Relaxed structures from a DFT study of O in place of N at the 180° domain wall on (11-20) in wurtzite AlN

They can include metastable forms and reference structures, such as a clean host or a free molecule. Learned potentials proposed many of the starting structures, and made any amorphous part.

The defect with the wall at one place (Al120N119O, charge +1), relaxed in r2SCAN+rVV10:
240
Lattice="9.9454 0 0 0 10.7515 0 -0.0003 2.6871 23.3518" pbc="T T T"
N 2.796 2.965 0.817
Al 4.712 2.977 0.82
N 7.77 2.965 0.817
Al 9.685 2.976 0.821
N 0.311 4.74 0.817
Al 2.226 4.729 0.821
N 5.283 4.74 0.817
Al 7.198 4.729 0.821
N 2.797 8.341 0.817
N 7.77 8.341 0.817
Al 4.712 8.352 0.82
Al 9.685 8.352 0.821
N 0.31 10.116 0.816
Al 2.226 10.104 0.82
N 5.283 10.116 0.816
Al 7.198 10.104 0.82
N 2.809 0.272 2.349
Al 4.699 0.271 2.341
N 7.782 0.272 2.349
Al 9.672 0.271 2.341
Al 2.214 2.058 2.342
N 5.295 2.057 2.35
Al 7.186 2.058 2.342
N 2.809 5.648 2.35
Al 4.7 5.647 2.341
N 7.782 5.648 2.35
Al 9.672 5.646 2.342
N 0.323 7.432 2.349
Al 2.213 7.434 2.342
N 5.295 7.433 2.349
Al 7.186 7.434 2.341
N 0.323 2.057 2.351
N 2.806 2.956 3.901
Al 4.704 2.958 3.897
N 7.779 2.956 3.902
Al 9.677 2.957 3.897
N 0.32 4.748 3.902
Al 2.218 4.748 3.897
N 5.292 4.749 3.9
Al 7.19 4.748 3.897
N 2.806 8.332 3.9
Al 4.704 8.333 3.896
N 7.779 8.331 3.9
Al 9.676 8.332 3.897
N 0.32 10.124 3.9
Al 2.218 10.123 3.896
N 5.292 10.125 3.899
Al 7.19 10.123 3.895
Al 2.22 2.061 5.447
Al 7.191 2.06 5.447
Al 4.705 5.645 5.446
Al 9.678 5.644 5.447
Al 2.219 7.437 5.447
Al 7.191 7.436 5.446
Al 4.705 11.02 5.445
Al 9.677 11.018 5.444
N 0.321 2.059 5.457
N 5.293 2.061 5.454
N 2.806 5.645 5.454
N 7.78 5.644 5.454
N 0.321 7.435 5.454
N 5.293 7.436 5.452
N 2.807 11.021 5.453
N 7.78 11.02 5.452
N 2.804 2.957 7.01
Al 4.704 2.959 6.994
N 7.782 2.956 7.012
Al 9.678 2.959 6.993
N 0.321 4.748 7.012
N 5.292 4.75 7.006
Al 7.19 4.749 6.996
Al 2.219 4.75 6.998
N 2.805 8.332 7.007
Al 4.703 8.332 6.996
N 7.779 8.33 7.006
Al 9.676 8.331 6.996
N 0.321 10.125 7.006
Al 2.22 10.123 6.995
N 5.291 10.125 7.006
Al 7.187 10.12 6.991
Al 7.183 2.052 8.545
Al 9.667 11.018 8.543
N 0.324 2.053 8.572
Al 2.221 2.059 8.555
N 5.298 2.059 8.557
N 2.808 5.649 8.56
Al 4.7 5.649 8.552
N 7.786 5.644 8.558
Al 9.675 5.652 8.554
N 0.324 7.436 8.56
Al 2.216 7.438 8.556
N 5.295 7.433 8.556
Al 7.185 7.433 8.552
N 2.809 11.027 8.556
Al 4.702 11.022 8.552
N 7.781 11.025 8.551
Al 9.667 3.003 10.033
N 2.793 2.962 10.097
Al 4.71 2.982 10.069
N 7.79 2.958 10.101
N 0.311 4.732 10.099
Al 2.235 4.733 10.082
N 5.287 4.738 10.085
Al 7.197 4.74 10.079
N 7.769 8.34 10.084
N 2.793 8.352 10.089
Al 4.711 8.353 10.077
Al 9.68 8.353 10.078
N 0.298 10.133 10.091
Al 2.225 10.113 10.073
N 5.287 10.118 10.088
Al 7.199 10.097 10.065
Al 2.936 2.041 11.723
O 9.763 2.049 11.725
N 4.846 2.054 11.711
Al 7.758 2.052 11.711
Al 0.416 5.678 11.721
N 2.326 5.659 11.716
Al 5.381 5.668 11.72
N 7.299 5.654 11.716
Al 2.898 7.424 11.721
N 4.811 7.43 11.715
Al 7.866 7.421 11.72
N 9.783 7.436 11.718
Al 0.41 11 11.726
Al 5.392 11.029 11.719
N 7.327 11.029 11.708
N 2.299 11.055 11.72
N 2.301 2.954 13.228
N 7.302 2.962 13.245
N 4.8 4.743 13.245
N 9.77 4.736 13.233
Al 2.911 4.754 13.241
Al 7.877 4.76 13.246
Al 0.422 8.336 13.247
N 2.311 8.345 13.245
Al 5.392 8.333 13.245
N 7.285 8.34 13.246
Al 2.908 10.126 13.248
N 4.799 10.126 13.24
N 9.768 10.138 13.248
Al 0.435 2.986 13.291
Al 5.397 2.966 13.255
Al 7.876 10.119 13.255
Al 2.907 2.058 14.805
N 4.803 2.064 14.792
Al 7.873 2.055 14.811
N 9.773 2.057 14.778
N 2.314 5.643 14.79
Al 5.389 5.648 14.805
N 7.289 5.644 14.794
Al 0.418 5.65 14.805
Al 2.904 7.439 14.802
N 4.801 7.439 14.794
Al 7.874 7.438 14.805
N 9.773 7.439 14.792
Al 0.425 11.016 14.814
N 2.318 11.022 14.796
Al 5.388 11.02 14.805
N 7.286 11.021 14.795
N 2.313 2.957 16.341
N 7.289 2.957 16.345
N 4.801 4.749 16.346
N 9.773 4.747 16.342
N 2.314 8.332 16.347
N 7.287 8.333 16.348
N 4.801 10.125 16.347
N 9.772 10.124 16.347
Al 0.417 2.958 16.357
Al 5.389 2.959 16.357
Al 2.904 4.75 16.353
Al 7.875 4.75 16.355
Al 0.417 8.331 16.356
Al 5.389 8.332 16.355
Al 2.905 10.122 16.357
Al 7.873 10.123 16.357
Al 2.903 2.06 17.906
N 4.801 2.061 17.898
Al 7.874 2.06 17.908
N 9.773 2.059 17.895
Al 0.416 5.644 17.906
N 2.314 5.644 17.898
Al 5.389 5.645 17.907
N 7.287 5.644 17.899
Al 2.903 7.436 17.907
N 4.801 7.436 17.9
Al 7.875 7.436 17.907
N 9.773 7.435 17.899
Al 0.417 11.018 17.909
N 2.314 11.02 17.899
Al 5.389 11.02 17.907
N 7.287 11.021 17.9
Al 0.417 2.957 19.455
N 2.315 2.955 19.45
Al 5.39 2.957 19.456
N 7.288 2.956 19.452
Al 2.904 4.747 19.455
N 4.801 4.749 19.453
Al 7.876 4.748 19.456
N 9.774 4.748 19.451
Al 0.417 8.332 19.456
N 2.315 8.331 19.453
Al 5.39 8.332 19.456
N 7.288 8.331 19.453
Al 2.904 10.123 19.456
N 4.801 10.125 19.453
Al 7.876 10.123 19.457
N 9.774 10.124 19.453
Al 0.421 5.646 21.011
N 2.312 5.647 21.003
Al 5.394 5.646 21.011
N 7.285 5.647 21.004
Al 2.908 7.433 21.011
N 4.798 7.432 21.003
Al 7.88 7.433 21.012
N 9.771 7.432 21.003
Al 0.422 11.022 21.012
N 2.312 11.023 21.003
Al 5.394 11.022 21.011
N 7.285 11.023 21.004
Al 2.908 12.809 21.01
N 4.798 12.808 21.003
Al 7.88 12.809 21.011
N 9.771 12.807 21.002
Al 0.409 2.976 22.532
N 2.324 2.964 22.535
Al 5.382 2.976 22.532
N 7.297 2.964 22.536
Al 2.895 4.728 22.532
N 4.811 4.739 22.536
Al 7.868 4.728 22.533
N 9.784 4.739 22.536
N 2.324 8.34 22.536
N 7.297 8.34 22.537
Al 0.409 8.351 22.533
Al 5.382 8.351 22.532
Al 2.895 10.103 22.532
N 4.811 10.115 22.536
Al 7.868 10.104 22.533
N 9.783 10.115 22.536

The defect with the wall at one place (Al120N119O, charge +1), relaxed in r2SCAN+rVV10:
240
Lattice="9.9454 0 0 0 10.7515 0 -0.0003 2.6871 23.3518" pbc="T T T"
N 2.803 2.965 0.819
Al 4.719 2.976 0.823
N 7.776 2.965 0.82
Al 9.691 2.976 0.824
N 0.317 4.74 0.82
Al 2.232 4.728 0.823
N 5.29 4.74 0.82
Al 7.205 4.728 0.824
N 2.803 8.341 0.819
N 7.776 8.34 0.82
Al 4.719 8.352 0.823
Al 9.691 8.352 0.823
N 0.317 10.116 0.819
Al 2.232 10.104 0.822
N 5.29 10.116 0.819
Al 7.205 10.104 0.823
Al 4.706 0.271 2.344
Al 9.678 0.271 2.344
Al 2.22 2.058 2.344
Al 7.192 2.058 2.345
Al 4.706 5.647 2.344
Al 9.679 5.646 2.345
Al 2.22 7.434 2.344
Al 7.192 7.434 2.344
N 2.815 0.272 2.351
N 7.788 0.272 2.352
N 0.329 2.057 2.353
N 5.302 2.057 2.353
N 2.815 5.648 2.352
N 7.788 5.648 2.353
N 0.329 7.432 2.352
N 5.302 7.433 2.352
N 2.812 2.956 3.903
Al 4.71 2.958 3.899
N 7.785 2.956 3.905
Al 9.682 2.957 3.901
N 0.326 4.748 3.905
Al 2.224 4.748 3.899
N 5.299 4.749 3.903
Al 7.196 4.748 3.901
N 2.812 8.332 3.902
Al 4.71 8.333 3.899
N 7.785 8.332 3.903
Al 9.682 8.332 3.899
N 0.326 10.124 3.902
Al 2.224 10.123 3.898
N 5.298 10.125 3.902
Al 7.196 10.123 3.899
Al 2.225 2.06 5.447
Al 7.197 2.061 5.45
Al 4.711 5.645 5.448
Al 9.683 5.644 5.449
Al 2.225 7.437 5.448
Al 7.197 7.436 5.449
Al 4.711 11.02 5.448
Al 9.683 11.018 5.446
N 0.327 2.06 5.461
N 5.299 2.061 5.457
N 2.813 5.644 5.456
N 7.786 5.644 5.458
N 0.327 7.435 5.457
N 5.299 7.436 5.456
N 2.813 11.021 5.455
N 7.785 11.021 5.456
N 2.811 2.957 7.01
Al 4.711 2.959 6.999
N 7.787 2.957 7.014
Al 9.682 2.958 6.998
N 0.326 4.747 7.014
N 5.299 4.749 7.009
Al 2.225 4.751 7.001
Al 7.196 4.751 7.003
N 2.813 8.333 7.007
Al 4.711 8.332 7.001
N 7.786 8.332 7.009
Al 9.683 8.331 7
N 0.327 10.124 7.008
Al 2.226 10.123 6.998
N 5.298 10.125 7.009
Al 7.195 10.123 6.998
Al 2.227 2.056 8.544
Al 7.192 2.058 8.55
Al 9.675 11.017 8.541
N 0.326 2.057 8.577
N 5.297 2.065 8.564
N 2.81 5.645 8.561
Al 4.71 5.648 8.55
N 7.786 5.643 8.566
Al 9.681 5.651 8.551
N 0.327 7.439 8.564
Al 2.226 7.439 8.551
N 5.299 7.439 8.561
Al 7.196 7.439 8.553
N 2.813 11.021 8.56
Al 4.712 11.02 8.55
N 7.782 11.022 8.559
N 2.798 2.962 10.11
Al 4.702 2.966 10.1
N 7.799 2.954 10.127
Al 9.664 2.986 10.065
N 0.33 4.736 10.123
N 5.3 4.743 10.11
Al 2.223 4.76 10.109
Al 7.189 4.754 10.114
N 2.815 8.34 10.109
Al 4.707 8.334 10.111
N 7.789 8.345 10.11
Al 9.678 8.337 10.108
N 0.332 10.138 10.107
Al 2.224 10.119 10.101
N 5.3 10.126 10.115
Al 7.191 10.127 10.107
O 0.337 2.049 11.63
Al 7.164 2.042 11.632
Al 2.342 2.051 11.644
N 5.254 2.054 11.644
N 2.801 5.654 11.639
Al 4.719 5.668 11.635
N 7.774 5.659 11.64
Al 9.684 5.679 11.634
N 0.317 7.436 11.638
Al 2.234 7.421 11.635
N 5.289 7.43 11.641
Al 7.202 7.425 11.634
N 2.774 11.029 11.648
Al 4.708 11.029 11.636
Al 9.69 11 11.629
N 7.801 11.055 11.635
Al 0.432 3.003 13.322
N 2.309 2.958 13.254
Al 5.39 2.982 13.287
N 7.307 2.962 13.258
Al 2.903 4.74 13.276
N 4.813 4.738 13.271
Al 7.866 4.733 13.273
N 9.789 4.731 13.256
N 2.331 8.339 13.271
Al 0.42 8.353 13.278
Al 5.389 8.352 13.278
N 7.308 8.352 13.266
Al 2.901 10.097 13.29
N 4.814 10.118 13.268
Al 7.875 10.113 13.282
N 9.803 10.134 13.264
Al 2.917 2.052 14.81
N 4.802 2.059 14.798
Al 7.879 2.059 14.8
N 9.777 2.053 14.783
N 2.314 5.644 14.798
Al 5.401 5.649 14.803
N 7.293 5.649 14.796
Al 0.425 5.652 14.802
Al 2.916 7.433 14.803
N 4.806 7.433 14.8
Al 7.884 7.438 14.799
N 9.776 7.435 14.795
Al 0.434 11.018 14.812
N 2.32 11.024 14.805
Al 5.399 11.022 14.803
N 7.291 11.027 14.799
N 2.319 2.956 16.344
N 7.296 2.956 16.346
N 4.808 4.749 16.349
N 9.78 4.748 16.344
N 2.322 8.33 16.349
N 7.295 8.332 16.349
N 4.81 10.125 16.349
N 9.78 10.124 16.349
Al 0.422 2.959 16.362
Al 5.397 2.959 16.361
Al 2.911 4.749 16.36
Al 7.881 4.75 16.357
Al 0.424 8.331 16.359
Al 5.397 8.332 16.36
Al 2.913 10.12 16.364
Al 7.881 10.123 16.36
Al 2.909 2.06 17.909
N 4.807 2.06 17.901
Al 7.881 2.06 17.908
N 9.78 2.059 17.898
Al 0.423 5.643 17.908
N 2.32 5.643 17.901
Al 5.396 5.644 17.91
N 7.294 5.644 17.901
Al 2.91 7.436 17.91
N 4.808 7.436 17.903
Al 7.882 7.436 17.909
N 9.78 7.435 17.901
Al 0.423 11.018 17.911
N 2.321 11.02 17.903
Al 5.396 11.019 17.91
N 7.294 11.021 17.902
Al 0.424 2.956 19.458
N 2.321 2.955 19.453
Al 5.397 2.957 19.459
N 7.295 2.955 19.454
Al 2.911 4.747 19.459
N 4.808 4.748 19.456
Al 7.883 4.747 19.458
N 9.781 4.748 19.454
Al 0.424 8.331 19.459
N 2.322 8.331 19.456
Al 5.397 8.332 19.459
N 7.295 8.331 19.456
Al 2.911 10.123 19.46
N 4.809 10.124 19.456
Al 7.883 10.123 19.459
N 9.781 10.124 19.455
Al 0.428 5.646 21.013
N 2.319 5.647 21.006
Al 5.401 5.646 21.014
N 7.292 5.647 21.006
Al 2.915 7.433 21.014
N 4.805 7.432 21.006
Al 7.887 7.433 21.014
N 9.778 7.431 21.006
Al 0.428 11.021 21.014
N 2.319 11.023 21.006
Al 5.401 11.022 21.014
N 7.292 11.023 21.006
Al 2.915 12.809 21.013
N 4.805 12.808 21.006
Al 7.887 12.809 21.013
N 9.778 12.807 21.004
Al 0.416 2.975 22.534
N 2.331 2.964 22.538
Al 5.389 2.976 22.535
N 7.304 2.964 22.538
Al 2.902 4.728 22.535
N 4.817 4.739 22.539
Al 7.875 4.728 22.535
N 9.79 4.739 22.539
N 2.331 8.339 22.539
N 7.304 8.339 22.539
Al 0.416 8.351 22.535
Al 5.389 8.351 22.535
Al 2.902 10.103 22.535
N 4.817 10.115 22.539
Al 7.875 10.103 22.535
N 9.79 10.115 22.539

The defect with the wall at one place (Al120N119O, charge +1), relaxed in r2SCAN+rVV10:
240
Lattice="9.9454 0 0 0 10.7515 0 -0.0003 2.6871 23.3518" pbc="T T T"
N 2.803 2.965 0.819
Al 4.719 2.977 0.823
N 7.776 2.964 0.819
Al 9.691 2.976 0.823
N 0.317 4.74 0.82
Al 2.232 4.728 0.823
N 5.29 4.74 0.819
Al 7.205 4.728 0.823
N 2.803 8.34 0.819
N 7.776 8.34 0.819
Al 4.719 8.353 0.823
Al 9.691 8.352 0.823
N 0.317 10.116 0.819
Al 2.232 10.104 0.823
N 5.29 10.116 0.819
Al 7.205 10.104 0.822
Al 4.705 0.271 2.343
Al 9.677 0.271 2.343
Al 2.219 2.058 2.343
Al 7.192 2.058 2.344
Al 4.705 5.647 2.344
Al 9.678 5.647 2.344
Al 2.219 7.434 2.344
Al 7.191 7.434 2.344
N 2.814 0.273 2.351
N 7.787 0.273 2.352
N 0.328 2.057 2.353
N 5.301 2.057 2.352
N 2.814 5.648 2.352
N 7.787 5.648 2.353
N 0.328 7.432 2.352
N 5.301 7.433 2.352
N 2.81 2.956 3.902
Al 4.708 2.958 3.899
N 7.783 2.956 3.904
Al 9.681 2.957 3.899
N 0.324 4.749 3.904
Al 2.222 4.748 3.899
N 5.297 4.749 3.902
Al 7.194 4.748 3.9
N 2.81 8.332 3.902
Al 4.708 8.333 3.899
N 7.783 8.332 3.902
Al 9.681 8.333 3.899
N 0.324 10.125 3.902
Al 2.222 10.123 3.898
N 5.297 10.125 3.902
Al 7.194 10.124 3.898
Al 2.223 2.061 5.446
Al 7.194 2.061 5.449
Al 4.708 5.646 5.447
Al 9.681 5.645 5.448
Al 2.223 7.437 5.447
Al 7.194 7.437 5.448
Al 4.708 11.021 5.447
Al 9.68 11.019 5.446
N 0.324 2.06 5.459
N 5.296 2.061 5.457
N 2.81 5.645 5.456
N 7.784 5.644 5.457
N 0.324 7.436 5.456
N 5.297 7.437 5.455
N 2.81 11.021 5.454
N 7.783 11.021 5.455
N 2.807 2.958 7.009
Al 4.707 2.96 6.998
N 7.783 2.957 7.013
Al 9.678 2.959 6.995
N 0.323 4.748 7.013
N 5.295 4.75 7.008
Al 2.221 4.751 6.999
Al 7.193 4.751 7.001
N 2.81 8.333 7.007
Al 4.708 8.333 6.999
N 7.783 8.333 7.008
Al 9.679 8.332 6.998
N 0.323 10.126 7.009
Al 2.222 10.123 6.996
N 5.295 10.126 7.008
Al 7.191 10.123 6.997
Al 2.224 2.057 8.544
Al 9.671 11.017 8.544
N 0.323 2.058 8.574
N 5.29 2.064 8.563
Al 7.186 2.059 8.55
N 2.807 5.645 8.56
Al 4.707 5.648 8.551
N 7.783 5.644 8.563
Al 9.679 5.652 8.551
N 0.324 7.44 8.562
Al 2.223 7.44 8.552
N 5.295 7.438 8.56
Al 7.193 7.44 8.554
N 2.808 11.022 8.557
Al 4.707 11.02 8.55
N 7.778 11.023 8.558
N 2.786 2.956 10.114
Al 4.7 2.963 10.1
N 7.79 2.951 10.123
Al 9.657 2.993 10.051
N 0.322 4.743 10.122
N 5.291 4.747 10.11
Al 2.223 4.761 10.105
Al 7.187 4.757 10.107
N 2.807 8.336 10.11
Al 4.707 8.332 10.105
N 7.782 8.341 10.112
Al 9.677 8.335 10.103
N 0.322 10.145 10.114
Al 2.223 10.121 10.096
N 5.291 10.13 10.114
Al 7.186 10.127 10.1
O 0.334 2.06 11.66
Al 2.291 2.06 11.662
N 5.277 2.06 11.661
Al 7.162 2.063 11.665
N 2.814 5.651 11.658
Al 4.706 5.651 11.664
N 7.783 5.652 11.659
Al 9.67 5.662 11.664
N 0.327 7.442 11.658
Al 2.22 7.439 11.664
N 5.299 7.435 11.659
Al 7.188 7.441 11.664
N 2.792 11.03 11.658
Al 4.698 11.017 11.663
N 7.795 11.044 11.659
Al 9.657 10.969 11.663
N 2.771 2.958 13.193
Al 4.706 2.98 13.195
N 7.798 2.963 13.172
Al 9.682 3.011 13.233
N 0.325 4.739 13.174
Al 2.24 4.742 13.188
N 5.284 4.735 13.19
Al 7.198 4.733 13.184
N 2.801 8.343 13.191
N 7.779 8.35 13.187
Al 4.718 8.351 13.189
Al 9.692 8.356 13.19
N 0.319 10.136 13.187
Al 2.238 10.102 13.198
N 5.284 10.121 13.187
Al 7.197 10.107 13.191
Al 2.901 2.035 14.844
Al 7.873 2.034 14.831
N 4.813 2.055 14.817
N 9.801 2.051 14.808
Al 0.422 5.669 14.833
N 2.334 5.652 14.819
Al 5.391 5.666 14.833
N 7.308 5.651 14.814
Al 2.907 7.418 14.834
N 4.821 7.429 14.819
Al 7.877 7.418 14.829
N 9.795 7.431 14.816
Al 0.424 11.036 14.843
N 2.334 11.025 14.825
Al 5.386 11.041 14.833
N 7.303 11.029 14.819
N 7.296 2.959 16.345
N 9.781 4.744 16.346
Al 0.434 2.962 16.359
N 2.321 2.961 16.354
Al 5.403 2.96 16.355
Al 2.919 4.747 16.356
N 4.809 4.745 16.352
Al 7.889 4.748 16.352
Al 0.431 8.333 16.356
N 2.321 8.335 16.354
Al 5.404 8.334 16.355
N 7.295 8.335 16.35
Al 2.92 10.118 16.36
N 4.809 10.12 16.352
Al 7.887 10.12 16.355
N 9.779 10.12 16.352
N 4.813 2.061 17.9
N 9.783 2.06 17.898
Al 0.427 5.644 17.91
N 2.325 5.643 17.902
Al 5.4 5.645 17.912
N 7.298 5.642 17.9
Al 2.914 7.435 17.913
N 4.812 7.436 17.902
Al 7.886 7.435 17.91
N 9.784 7.435 17.901
Al 0.427 11.019 17.913
N 2.325 11.019 17.903
Al 5.4 11.02 17.912
N 7.298 11.019 17.901
Al 2.915 12.81 17.914
Al 7.885 12.811 17.91
Al 0.427 2.956 19.458
N 2.324 2.955 19.456
Al 5.4 2.957 19.458
N 7.298 2.955 19.454
Al 2.913 4.747 19.459
N 4.811 4.748 19.456
Al 7.886 4.747 19.457
N 9.784 4.747 19.454
Al 0.427 8.331 19.459
N 2.325 8.331 19.456
Al 5.4 8.332 19.458
N 7.298 8.331 19.455
Al 2.913 10.123 19.46
N 4.811 10.124 19.456
Al 7.886 10.123 19.458
N 9.783 10.123 19.456
Al 0.43 5.646 21.014
N 2.321 5.647 21.006
Al 5.403 5.646 21.014
N 7.294 5.647 21.005
Al 2.917 7.433 21.015
N 4.807 7.432 21.006
Al 7.889 7.433 21.014
N 9.78 7.431 21.006
Al 0.43 11.022 21.015
N 2.321 11.023 21.007
Al 5.403 11.022 21.014
N 7.294 11.023 21.006
Al 2.917 12.809 21.015
N 4.807 12.808 21.006
Al 7.889 12.809 21.013
N 9.78 12.807 21.005
Al 0.417 2.976 22.534
N 2.332 2.964 22.539
Al 5.39 2.976 22.535
N 7.305 2.964 22.538
Al 2.903 4.727 22.535
N 4.819 4.74 22.539
Al 7.876 4.728 22.535
N 9.791 4.739 22.539
N 2.332 8.339 22.539
N 7.305 8.339 22.539
Al 0.417 8.351 22.535
Al 5.39 8.352 22.535
Al 2.903 10.103 22.535
N 4.819 10.115 22.539
Al 7.876 10.103 22.535
N 9.791 10.115 22.539

The defect with the wall at one place (Al120N119O, charge +1), relaxed in r2SCAN+rVV10:
240
Lattice="9.9454 0 0 0 10.7515 0 -0.0003 2.6871 23.3518" pbc="T T T"
N 2.804 2.965 0.819
Al 4.719 2.977 0.823
N 7.777 2.965 0.82
Al 9.692 2.977 0.823
N 0.317 4.74 0.82
Al 2.233 4.728 0.823
N 5.29 4.74 0.819
Al 7.205 4.728 0.823
N 2.804 8.341 0.819
N 7.777 8.34 0.819
Al 4.719 8.353 0.823
Al 9.692 8.352 0.823
N 0.317 10.116 0.819
Al 2.233 10.104 0.822
N 5.29 10.116 0.819
Al 7.205 10.104 0.822
Al 4.705 0.272 2.343
Al 9.678 0.271 2.343
Al 2.219 2.058 2.343
Al 7.192 2.058 2.344
Al 4.705 5.647 2.344
Al 9.678 5.647 2.344
Al 2.219 7.434 2.343
Al 7.191 7.434 2.344
N 2.814 0.273 2.351
N 7.787 0.273 2.352
N 0.328 2.057 2.353
N 5.301 2.057 2.352
N 2.814 5.648 2.352
N 7.787 5.648 2.353
N 0.328 7.432 2.352
N 5.301 7.433 2.352
N 2.81 2.956 3.902
Al 4.708 2.958 3.898
N 7.783 2.956 3.904
Al 9.68 2.957 3.899
N 0.324 4.748 3.904
Al 2.222 4.748 3.899
N 5.297 4.749 3.902
Al 7.194 4.748 3.9
N 2.81 8.332 3.902
Al 4.708 8.333 3.898
N 7.783 8.332 3.902
Al 9.68 8.332 3.899
N 0.324 10.125 3.902
Al 2.222 10.123 3.898
N 5.297 10.125 3.902
Al 7.194 10.123 3.898
Al 2.223 2.061 5.446
Al 7.194 2.061 5.449
Al 4.708 5.646 5.447
Al 9.68 5.645 5.449
Al 2.222 7.437 5.447
Al 7.194 7.436 5.448
Al 4.708 11.02 5.447
Al 9.68 11.019 5.446
N 0.324 2.06 5.46
N 5.296 2.061 5.457
N 2.809 5.645 5.456
N 7.783 5.644 5.457
N 0.324 7.436 5.456
N 5.296 7.437 5.455
N 2.81 11.021 5.454
N 7.782 11.021 5.455
N 2.807 2.957 7.009
Al 4.706 2.959 6.998
N 7.782 2.957 7.013
Al 9.678 2.959 6.996
N 0.322 4.748 7.013
N 5.295 4.75 7.008
Al 2.221 4.751 6.999
Al 7.192 4.751 7.001
N 2.809 8.333 7.007
Al 4.707 8.332 6.999
N 7.782 8.332 7.008
Al 9.679 8.332 6.999
N 0.323 10.125 7.009
Al 2.222 10.123 6.996
N 5.294 10.125 7.008
Al 7.191 10.123 6.997
Al 2.222 2.057 8.544
Al 9.67 11.017 8.544
N 0.322 2.057 8.575
N 5.29 2.064 8.562
Al 7.186 2.058 8.55
N 2.806 5.645 8.56
Al 4.706 5.648 8.55
N 7.781 5.644 8.564
Al 9.677 5.651 8.551
N 0.323 7.439 8.562
Al 2.222 7.439 8.551
N 5.294 7.438 8.56
Al 7.191 7.439 8.553
N 2.807 11.022 8.557
Al 4.706 11.02 8.55
N 7.777 11.022 8.559
N 2.785 2.957 10.113
Al 4.699 2.962 10.1
N 7.791 2.951 10.124
Al 9.659 2.989 10.057
N 0.321 4.742 10.122
N 5.29 4.746 10.11
Al 2.222 4.762 10.107
Al 7.186 4.756 10.109
N 2.806 8.337 10.11
Al 4.705 8.332 10.106
N 7.781 8.34 10.111
Al 9.676 8.333 10.105
N 0.321 10.143 10.113
Al 2.223 10.122 10.097
N 5.29 10.129 10.113
Al 7.186 10.127 10.102
O 0.331 2.064 11.661
Al 2.295 2.063 11.659
N 5.271 2.063 11.661
Al 7.162 2.063 11.659
N 2.806 5.647 11.661
Al 4.705 5.649 11.659
N 7.777 5.648 11.661
Al 9.67 5.659 11.659
N 0.321 7.444 11.661
Al 2.221 7.441 11.659
N 5.292 7.439 11.661
Al 7.188 7.443 11.659
N 2.785 11.026 11.661
Al 4.699 11.015 11.659
N 7.791 11.039 11.661
Al 9.66 10.966 11.659
N 2.792 2.96 13.205
Al 4.697 2.965 13.224
N 7.795 2.954 13.196
N 0.327 4.739 13.197
N 5.295 4.743 13.21
Al 2.221 4.759 13.217
Al 7.184 4.754 13.215
N 2.812 8.339 13.209
Al 4.704 8.334 13.218
N 7.786 8.343 13.208
Al 9.674 8.335 13.219
N 0.327 10.139 13.206
Al 2.22 10.119 13.227
N 5.296 10.125 13.206
Al 7.185 10.124 13.223
Al 9.656 2.993 13.272
N 0.323 2.048 14.724
Al 2.24 2.036 14.75
Al 7.196 2.037 14.743
N 5.284 2.056 14.738
N 2.801 5.652 14.741
Al 4.718 5.667 14.744
N 7.779 5.652 14.736
Al 9.691 5.672 14.743
N 0.32 7.433 14.736
Al 2.236 7.419 14.743
N 5.289 7.43 14.74
Al 7.204 7.418 14.741
N 2.804 11.027 14.742
Al 4.719 11.039 14.744
N 7.774 11.03 14.742
Al 9.684 11.038 14.75
Al 0.421 2.979 16.386
N 2.333 2.963 16.37
Al 5.391 2.98 16.386
N 7.308 2.964 16.366
Al 2.905 4.729 16.385
N 4.82 4.742 16.372
Al 7.877 4.73 16.382
N 9.795 4.74 16.365
N 2.335 8.34 16.373
N 7.308 8.339 16.371
Al 0.42 8.352 16.385
Al 5.392 8.351 16.385
Al 2.908 10.102 16.388
N 4.823 10.117 16.372
Al 7.875 10.102 16.387
N 9.793 10.117 16.371
Al 0.432 5.646 17.906
N 2.322 5.647 17.904
Al 5.405 5.647 17.907
N 7.296 5.647 17.902
Al 2.918 7.433 17.907
N 4.809 7.432 17.904
Al 7.891 7.434 17.906
N 9.782 7.431 17.903
Al 0.432 11.021 17.907
N 2.323 11.024 17.904
Al 5.405 11.022 17.907
N 7.295 11.024 17.905
Al 2.919 12.809 17.908
N 4.809 12.809 17.903
Al 7.89 12.81 17.905
N 9.782 12.807 17.899
Al 0.429 2.957 19.459
N 2.326 2.955 19.454
Al 5.402 2.958 19.46
N 7.3 2.955 19.453
Al 2.915 4.747 19.46
N 4.813 4.749 19.455
Al 7.888 4.747 19.46
N 9.785 4.748 19.453
Al 0.429 8.332 19.46
N 2.326 8.33 19.455
Al 5.402 8.333 19.461
N 7.299 8.331 19.455
Al 2.915 10.122 19.461
N 4.813 10.125 19.455
Al 7.888 10.122 19.461
N 9.785 10.125 19.454
Al 0.431 5.646 21.013
N 2.322 5.647 21.006
Al 5.404 5.646 21.014
N 7.295 5.647 21.006
Al 2.917 7.433 21.014
N 4.808 7.432 21.006
Al 7.89 7.433 21.014
N 9.781 7.432 21.006
Al 0.431 11.022 21.014
N 2.322 11.024 21.006
Al 5.404 11.022 21.014
N 7.295 11.024 21.006
Al 2.917 12.809 21.013
N 4.808 12.808 21.005
Al 7.89 12.809 21.013
N 9.781 12.807 21.004
Al 0.417 2.976 22.534
N 2.333 2.964 22.538
Al 5.39 2.976 22.535
N 7.306 2.964 22.538
Al 2.904 4.728 22.535
N 4.819 4.74 22.539
Al 7.877 4.728 22.535
N 9.792 4.74 22.538
N 2.333 8.34 22.539
N 7.306 8.339 22.539
Al 0.417 8.351 22.535
Al 5.39 8.352 22.535
Al 2.904 10.103 22.535
N 4.819 10.116 22.539
Al 7.877 10.103 22.535
N 9.792 10.115 22.538
